Relaxed structures: amorphous W59Mo41

A learned potential made each cell by melting and quenching, and DFT then relaxed it at 0 K.

A cell of the glass, with its volume free (41 Mo and 59 W atoms), relaxed in r2SCAN:
100
Lattice="11.7727 0 0 0 11.7727 0 0 0 11.7727" pbc="T T T"
Mo 5.2 9.895 0.073
W 4.504 3.98 0.249
Mo 6.736 7.69 0.189
W 2.143 10.259 0.155
W 11.262 1.988 0.31
W 2.045 2.801 0.279
Mo 7.471 4.743 0.263
Mo 9.531 8.843 0.337
W 6.825 0.336 0.354
W 0.216 5.104 0.428
W 4.161 7.163 0.808
W 8.498 2.37 1.036
W 9.675 11.534 1.192
Mo 1.71 7.385 1.419
W 5.975 2.494 1.845
Mo 0.162 9.836 1.773
W 7.384 9.84 1.805
W 9.942 4.525 1.928
W 10.926 7.228 1.911
W 1.42 0.435 2.006
W 2.746 4.866 2.02
Mo 5.761 5.632 2.029
Mo 4.856 11.565 2.135
W 8.189 6.949 2.244
Mo 0.696 3.285 2.612
Mo 3.032 9.522 2.57
W 3.359 2.168 2.677
W 5.523 8.373 2.911
W 7.848 0.447 3.035
Mo 10.313 2.141 3.067
Mo 9.786 9.322 3.197
Mo 7.781 4.075 3.359
Mo 0.634 5.724 3.522
W 3.633 6.697 3.761
W 4.866 4.025 3.872
W 10.445 11.671 3.988
Mo 0.652 8.124 4.112
W 9.686 6.552 4.303
W 5.884 1.499 4.37
Mo 3.485 0.006 4.483
Mo 0.918 10.611 4.499
W 7.77 8.624 4.613
W 5.854 10.482 4.568
Mo 1.264 1.462 4.704
W 6.629 6.127 4.694
W 2.241 4.031 4.923
Mo 8.625 2.287 5.122
W 3.143 9.238 5.124
Mo 11.344 3.863 5.239
W 8.356 11.417 5.619
Mo 10.103 9.262 5.941
Mo 3.891 2.251 5.99
Mo 6.567 3.599 6.098
W 2.273 6.769 6.06
W 5.239 7.94 6.065
Mo 8.843 4.79 6.209
Mo 4.316 5.13 6.208
W 10.642 1.437 6.306
W 11.298 6.547 6.42
W 0.753 9.034 6.747
Mo 6.457 0.902 6.942
Mo 8.777 7.204 6.979
W 2.376 11.501 7.031
W 4.855 10.696 7.13
W 1.5 2.217 7.444
Mo 7.267 9.481 7.387
W 6.452 6.299 7.602
Mo 11.65 11.302 7.654
Mo 10.661 3.736 7.816
W 1.489 4.796 7.751
Mo 3.176 8.845 7.765
W 8.334 2.3 8.243
Mo 5.52 3.678 8.29
W 9.07 11.296 8.253
Mo 3.867 6.313 8.457
W 4.217 1.317 8.623
W 1.177 7.193 8.722
W 10.338 8.816 8.895
W 10.574 6.049 8.972
Mo 8.061 4.852 9.058
Mo 10.965 1.427 9.176
W 5.598 8.668 9.228
W 1.198 9.925 9.343
Mo 6.342 11.646 9.481
Mo 3.328 3.492 9.572
W 7.971 7.457 9.662
W 3.761 10.728 9.71
W 0.561 3.569 9.964
Mo 1.712 0.877 10.087
W 5.58 5.757 10.375
W 3.139 8.16 10.45
W 6.44 2.658 10.549
Mo 8.034 10.037 10.496
W 8.869 0.945 10.574
Mo 9.676 3.655 10.681
W 2.429 5.579 10.856
W 11.202 10.963 10.974
W 0.19 7.935 11.092
W 9.585 6.297 11.408
Mo 4.179 1.052 11.543

A cell of the glass, with its volume free (41 Mo and 59 W atoms), relaxed in r2SCAN:
100
Lattice="11.77 0 0 0 11.77 0 0 0 11.77" pbc="T T T"
Mo 1.487 2.056 0.175
W 8.327 4.596 0.249
Mo 2.096 11.273 0.464
W 10.557 2.844 0.571
W 7.023 6.994 0.627
W 9.345 11.636 0.647
W 3.528 3.827 0.853
W 2.625 8.604 0.996
W 0.019 9.876 0.968
Mo 7.832 2.051 1.436
Mo 10.596 5.748 1.383
Mo 4.617 10.618 1.419
Mo 9.428 8.622 1.531
W 4.497 6.567 1.72
Mo 0.053 0.613 1.812
W 1.858 5.693 1.84
Mo 6.275 4.442 1.862
W 7.177 11.044 2.026
Mo 5.427 1.729 2.206
W 0.647 3.332 2.539
Mo 0.561 7.777 2.539
Mo 6.606 8.51 2.648
Mo 2.891 1.396 2.769
W 9.502 3.916 2.831
W 8.148 6.143 2.959
W 9.603 1.086 3.188
W 4.087 4.019 3.316
W 2.013 10.524 3.275
W 3.846 8.522 3.494
Mo 11.17 10.178 3.557
W 4.633 11.418 3.875
Mo 10.205 7.498 3.998
Mo 2.763 6.127 4.088
W 8.713 9.985 4.057
W 6.998 3.431 4.166
Mo 0.525 0.996 4.284
W 11.767 5.236 4.34
W 5.927 6.435 4.295
W 7.241 0.612 4.377
Mo 6.212 9.61 4.934
Mo 1.887 3.322 5.008
W 1.171 8.112 4.975
Mo 10.492 2.793 5.145
Mo 4.848 2.148 5.168
W 8.907 5.044 5.376
W 8.145 7.779 5.568
W 2.821 0.65 5.66
W 10.102 11.756 5.713
W 4.433 4.593 5.871
W 3.55 9.762 5.873
Mo 0.903 10.61 5.919
Mo 4.066 7.208 6.102
Mo 7.822 2.206 6.299
W 10.434 9.123 6.34
W 1.926 5.777 6.567
W 10.987 6.514 6.628
Mo 5.41 0.088 6.762
Mo 6.653 5.457 6.885
W 7.964 10.928 6.865
W 0.638 1.289 7.053
Mo 11.642 4.015 7.076
Mo 6.153 8.289 7.181
W 1.317 8.394 7.535
W 2.61 3.275 7.615
Mo 9.175 3.835 7.892
W 10.012 1.324 8.019
W 8.708 6.549 8.021
W 2.786 10.81 8.104
Mo 5.455 3.298 8.15
W 11.257 10.655 8.383
W 4.372 5.698 8.551
Mo 7.13 1.46 8.7
Mo 3.733 8.261 8.661
W 8.551 9.048 8.67
W 1.257 5.643 9.03
W 5.96 10.32 8.953
Mo 4.429 1.114 9.075
W 11.007 7.745 9.05
W 6.513 7.315 9.491
Mo 1.87 0.81 9.621
W 0.088 2.914 9.556
W 7.412 4.632 9.565
Mo 8.627 11.402 9.674
W 3.108 3.538 10.11
W 10.366 5.012 10.056
W 1.434 9.236 10.165
W 8.916 2.249 10.485
Mo 4.012 10.563 10.623
Mo 11.313 0.337 10.751
W 9.034 7.154 10.837
Mo 10.203 9.577 10.754
Mo 2.812 6.339 11.042
W 5.297 5.259 11.066
W 6.518 0.316 11.249
Mo 6.026 2.797 11.151
Mo 4.678 8.066 11.171
W 7.225 9.519 11.422
W 0.805 4.565 11.585
Mo 0.147 7.316 11.603
W 3.992 1.244 11.758

A cell of the glass, with its volume free (41 Mo and 59 W atoms), relaxed in r2SCAN:
100
Lattice="11.7732 0 0 0 11.7732 0 0 0 11.7732" pbc="T T T"
W 5.069 0.291 0.061
Mo 0.961 7.972 0.101
W 6.231 4.803 0.293
W 3.614 8.825 0.544
Mo 10.38 10.034 0.551
Mo 7.462 2.276 0.694
Mo 9.959 7.381 0.72
W 10.652 2.942 0.809
W 0.15 0.518 1.146
W 7.432 7.087 1.145
W 2.833 1.529 1.234
Mo 6.051 9.395 1.308
W 9.001 4.863 1.452
Mo 0.44 5.536 1.577
Mo 4.809 6.793 1.709
W 9.379 0.436 1.878
W 3.441 4.412 1.862
Mo 1.681 10.083 1.963
W 5.352 2.455 2.282
W 6.776 0.082 2.367
Mo 0.999 2.898 2.408
W 8.635 9.388 2.45
W 4.184 11.362 2.494
W 2.236 7.148 2.589
Mo 11.424 8.328 2.591
W 6.64 4.928 2.895
Mo 8.09 2.375 3.223
Mo 11.137 10.828 3.435
W 9.134 6.835 3.524
Mo 6.46 7.787 3.512
Mo 1.59 0.501 3.621
Mo 10.943 4.15 3.609
W 3.862 8.725 3.687
W 3.446 2.452 3.981
Mo 1.887 4.882 4.049
W 10.623 1.575 4.167
W 4.45 5.822 4.327
Mo 6.053 10.141 4.347
Mo 8.455 11.373 4.358
Mo 0.079 6.698 4.509
W 1.315 9.183 4.748
Mo 8.774 4.205 4.753
W 5.767 0.866 4.861
W 3.373 11.063 5.027
Mo 5.959 3.468 5.155
W 1.102 2.665 5.301
Mo 10.472 8.979 5.271
W 7.03 6.081 5.376
Mo 7.99 8.648 5.687
W 8.147 1.835 5.877
W 2.644 6.827 5.907
W 9.676 6.231 6.122
W 0.804 0.257 6.241
W 5.289 8.26 6.292
W 3.097 4.154 6.423
Mo 9.992 11.485 6.445
W 3.476 1.533 6.637
W 0.384 4.974 6.62
W 10.543 2.818 6.696
W 7.463 11.166 6.902
W 5.196 5.334 7.044
Mo 2.729 9.257 7.089
W 0.35 7.483 7.224
Mo 4.907 11.056 7.212
W 5.829 2.41 7.513
W 8.058 4.122 7.845
Mo 0.086 9.856 7.813
W 7.359 6.699 7.919
Mo 9.412 8.432 7.884
W 1.463 2.57 8.196
W 8.637 1.533 8.485
W 11.313 0.709 8.554
W 10.206 5.694 8.589
Mo 4.011 6.972 8.571
Mo 6.675 9.036 8.559
Mo 2.165 11.363 8.587
Mo 3.635 3.74 9.03
W 1.393 5.689 9.149
W 4.086 1.066 9.359
Mo 11.078 3.297 9.42
Mo 9.463 10.643 9.361
W 6.602 11.508 9.367
Mo 5.873 4.893 9.577
Mo 2.118 8.488 9.6
Mo 4.46 9.856 9.709
W 10.961 8.065 9.931
W 6.525 2.301 10.038
W 8.762 3.746 10.542
W 8.314 6.33 10.458
Mo 0.266 10.604 10.522
W 1.162 1.506 10.676
W 5.562 7.456 10.752
W 9.888 0.994 10.877
W 8.097 8.926 10.883
Mo 11.012 5.424 11.106
W 3.377 5.987 11.25
Mo 2.639 11.067 11.349
W 1.637 4.004 11.364
W 4.356 3.075 11.461
Mo 7.782 11.304 11.712

A cell of the glass, with its volume free (41 Mo and 59 W atoms), relaxed in r2SCAN:
100
Lattice="11.7686 0 0 0 11.7686 0 0 0 11.7686" pbc="T T T"
W 2.635 5.781 0.003
W 7.42 6.085 0.159
W 11.018 0.985 0.264
Mo 6.177 0.211 0.385
W 4.69 7.495 0.564
W 10.165 5.79 1.029
W 6.75 9.049 1.036
Mo 4.069 10.425 1.059
W 11.384 9.871 1.233
W 3.944 1.578 1.39
Mo 5.005 4.532 1.359
W 2.196 8.429 1.437
Mo 8.732 10.699 1.459
W 1.716 11.764 1.513
Mo 2.17 3.497 1.668
Mo 8.589 1.739 1.849
Mo 11.189 3.179 1.882
W 7.888 4.492 2.143
Mo 0.924 5.744 2.135
Mo 8.79 7.519 2.49
W 6.134 2.289 2.603
W 6.204 6.734 2.627
Mo 10.912 0.296 2.702
W 3.509 6.004 2.822
W 6.09 11.36 2.859
W 11.478 7.783 2.996
Mo 4.449 9.008 3.107
W 10.141 5.183 3.588
W 3.724 3.175 3.744
W 1.279 10.224 3.68
W 1.391 1.399 3.826
W 10.007 9.751 3.769
Mo 7.379 9.015 3.901
W 8.319 0.288 4.192
Mo 10.528 2.394 4.206
W 3.652 11.752 4.174
Mo 1.117 3.895 4.341
W 2.279 7.82 4.29
W 8.038 3.111 4.424
Mo 5.71 4.652 4.436
Mo 7.742 5.998 4.842
W 5.527 1.688 5.084
Mo 0.406 6.24 5.073
W 5.186 7.506 5.07
W 11.034 11.693 5.233
Mo 5.92 10.562 5.349
W 9.679 7.591 5.429
W 3.289 5.804 5.728
Mo 0.114 9.048 5.926
Mo 10.197 4.43 6.007
W 3.497 9.448 5.987
Mo 2.679 1.902 6.228
Mo 8.837 10.325 6.235
Mo 1.722 11.333 6.262
Mo 9.44 1.647 6.704
W 4.37 3.68 6.737
W 7.198 8.214 6.7
W 0.147 2.038 6.754
Mo 6.976 0.909 6.897
W 7.322 3.695 6.853
Mo 1.244 4.613 7.017
W 5.91 5.77 7.338
Mo 4.319 0.293 7.363
W 1.905 7.527 7.402
W 8.654 6.119 7.528
W 11.153 6.736 7.541
Mo 11.062 11.05 7.746
Mo 6.108 10.073 8.044
Mo 4.605 7.79 8.128
W 9.305 8.741 8.503
W 10.593 4.084 8.629
W 3.083 9.964 8.629
Mo 8.654 11.57 8.605
W 3.387 5.377 8.67
W 1.427 0.191 8.912
Mo 8.19 2.452 9.032
W 1.747 3.009 9.013
W 5.315 3.081 9.051
W 0.296 8.821 9.151
W 10.878 1.594 9.449
Mo 7.675 4.803 9.505
Mo 0.911 5.86 9.487
W 6.25 0.588 9.59
W 7.121 7.564 9.592
W 9.974 6.284 10.127
W 2.849 7.846 10.227
W 3.844 0.681 10.418
Mo 5.229 5.7 10.383
Mo 5.027 9.811 10.468
W 7.716 10.121 10.547
W 10.555 10.606 10.502
Mo 3.59 3.437 11.013
W 8.576 0.897 11.115
Mo 1.761 10.275 11.121
Mo 1.59 1.669 11.245
W 0.233 4.196 11.348
Mo 9.319 3.579 11.447
W 6.52 3.07 11.496
Mo 9.347 8.334 11.582
W 0.295 7.475 11.661

A cell of the glass, with its volume free (41 Mo and 59 W atoms), relaxed in r2SCAN:
100
Lattice="11.7812 0 0 0 11.7812 0 0 0 11.7812" pbc="T T T"
W 7.988 8.984 0.154
W 5.425 1.767 0.474
W 6.769 4.448 0.512
W 0.149 6.123 0.738
Mo 3.089 6.952 0.786
Mo 0.933 9.097 0.787
W 5.339 10.718 0.786
Mo 2.814 2.485 0.97
Mo 7.845 11.725 0.996
Mo 10.362 1.429 1.057
W 9.292 4.223 1.151
W 5.299 8.309 1.685
Mo 10.31 10.669 1.723
Mo 0.315 3.275 1.792
W 1.142 0.288 1.954
W 7.745 6.956 1.972
W 7.678 2.384 2.062
W 2.524 4.872 2.128
W 10.287 8.171 2.128
Mo 5.191 5.78 2.272
W 2.916 9.661 2.255
W 3.765 0.55 2.497
W 7.6 9.595 2.67
Mo 4.934 3.163 2.871
Mo 10.271 5.741 2.953
W 6.325 0.462 3.141
Mo 1.318 7.188 3.051
Mo 7.54 4.856 3.334
W 9.985 3.01 3.506
W 0.586 9.66 3.595
Mo 8.825 0.439 3.736
W 4.921 10.171 3.827
W 2.473 2.728 3.901
W 11.357 0.461 4.114
Mo 0.632 4.919 4.254
Mo 3.652 5.822 4.403
W 5.745 7.713 4.426
W 9.902 9.789 4.361
Mo 8.375 7.41 4.616
Mo 2.052 0.033 4.716
W 7.21 2.803 4.689
W 10.898 7.336 5.09
Mo 3.1 8.937 5.089
W 4.622 0.894 5.179
W 7.311 10.084 5.248
W 9.45 4.68 5.452
W 0.266 2.758 5.617
Mo 4.816 3.484 5.727
Mo 6.578 5.505 5.749
Mo 1.601 7.175 5.948
Mo 9.548 2.031 6.042
W 7.054 0.774 6.238
Mo 2.48 4.455 6.308
W 0.49 9.829 6.384
W 9.583 11.405 6.498
W 5.023 9.896 6.778
Mo 2.743 1.968 6.884
W 11.683 5.317 6.915
Mo 9.355 8.861 6.854
Mo 4.348 6.839 6.971
W 6.852 7.942 7.023
W 0.261 0.666 7.221
Mo 2.817 11.246 7.22
W 7.311 3.563 7.353
W 9.053 6.231 7.455
Mo 5.174 1.188 8.045
W 10.126 3.533 8.125
W 11.574 7.971 8.12
W 2.83 8.598 8.125
Mo 7.437 10.459 8.282
W 1.951 5.899 8.438
Mo 4.19 4.074 8.497
Mo 8.152 1.426 8.635
Mo 1.015 3.174 8.597
Mo 6.398 5.838 8.678
W 10.521 10.393 8.765
Mo 5.681 8.619 9.267
W 8.597 7.939 9.487
W 1.373 10.202 9.505
Mo 4.239 10.889 9.501
Mo 10.685 1.319 9.617
W 11.06 5.924 9.589
W 3.466 1.909 9.91
Mo 6.14 3.079 9.873
Mo 8.383 4.743 9.896
W 3.968 6.483 9.892
W 6.439 0.151 10.334
W 1.399 7.499 10.417
Mo 9.026 11.072 10.674
W 10.866 3.686 10.897
W 1.806 4.534 10.972
W 10.73 8.668 11.019
W 0.989 1.832 11.106
W 8.282 2.175 11.197
W 3.588 8.979 11.15
Mo 6.176 6.867 11.291
Mo 11.653 11.254 11.298
W 4.345 4.417 11.604
W 9.339 6.435 11.691
W 2.759 11.557 11.713

A cell of the glass, with its volume free (41 Mo and 59 W atoms), relaxed in r2SCAN:
100
Lattice="11.7719 0 0 0 11.7719 0 0 0 11.7719" pbc="T T T"
W 10.046 8.385 0.101
W 8.878 10.932 0.125
Mo 3.586 4.053 0.201
Mo 11.451 0.978 0.392
Mo 8.672 1.759 0.627
Mo 10.957 5.664 0.58
W 6.108 10.256 0.604
W 0.958 8.144 0.664
W 3.594 6.553 0.824
Mo 5.869 2.845 0.943
W 8.431 4.368 1
W 1.942 11.154 1.313
W 3.462 9.085 1.38
Mo 2.027 2.225 1.625
W 5.939 7.698 1.63
W 11.2 10.235 1.632
W 4.362 0.362 1.672
Mo 8.374 6.773 1.796
Mo 10.915 3.137 2.103
W 1.414 5.465 2.095
W 6.967 0.426 2.317
W 5.989 5.104 2.347
W 8.416 9.394 2.32
W 10.799 7.476 2.601
Mo 9.497 0.379 2.808
W 3.56 4.192 2.967
Mo 8.073 2.785 3.096
Mo 5.679 9.796 3.091
W 0.187 0.611 3.284
W 1.418 8.102 3.436
Mo 4.029 7.186 3.72
W 3.122 10.109 3.835
Mo 2.645 0.819 3.895
Mo 5.604 2.641 3.864
W 8.521 5.123 3.9
W 1.217 3.188 3.985
Mo 11.405 5.347 4.069
W 10.703 9.683 4.071
W 6.636 7.335 4.263
Mo 5.235 0.196 4.558
Mo 10.375 2.743 4.797
Mo 7.891 10.232 4.811
W 9.194 7.45 4.887
W 2.368 5.672 5.122
W 7.781 1.075 5.205
Mo 5.361 4.921 5.162
W 10.307 0.148 5.471
W 3.306 2.768 5.454
W 5.143 9.313 5.539
Mo 1.019 10.458 5.613
Mo 0.107 7.32 5.802
W 7.729 3.509 5.987
W 2.617 8.429 6.057
W 0.857 1.3 6.236
W 10.124 5.003 6.364
Mo 7.522 6.086 6.485
W 3.462 11.467 6.497
W 10.137 9.336 6.582
W 0.831 4.019 6.704
Mo 4.786 6.949 6.734
W 5.389 2.225 6.806
W 7.377 8.72 7.032
W 6.219 11.287 7.015
W 3.671 4.54 7.361
Mo 10.023 2.271 7.49
Mo 8.691 11.331 7.553
Mo 9.685 7.111 7.949
W 2.751 1.985 7.959
W 1.95 6.583 8.043
Mo 0.706 8.862 8.069
Mo 11.175 11.335 8.065
Mo 6.136 4.558 8.175
W 4.414 9.255 8.285
Mo 7.303 1.689 8.4
W 8.723 4.475 8.491
W 1.973 11.162 8.655
W 4.674 0.383 8.982
W 11.414 4.823 9.039
Mo 6.893 7.094 9.001
W 0.287 1.728 9.274
Mo 2.169 3.973 9.425
Mo 9.464 9.403 9.428
Mo 6.766 10.359 9.546
W 4.154 6.181 9.596
W 4.785 3.027 9.789
Mo 9.333 0.757 9.929
Mo 11.5 7.469 9.928
W 2.464 8.509 10.264
Mo 7.438 3.332 10.481
W 9.002 6.131 10.603
Mo 0.184 10.531 10.721
W 2.552 1.377 10.847
Mo 10.078 3.305 10.756
Mo 5.066 8.294 10.821
W 3.777 10.78 10.943
W 1.633 5.916 10.971
W 6.39 0.802 11.098
Mo 7.563 8.317 11.312
W 6.173 5.583 11.363
W 0.71 3.458 11.595
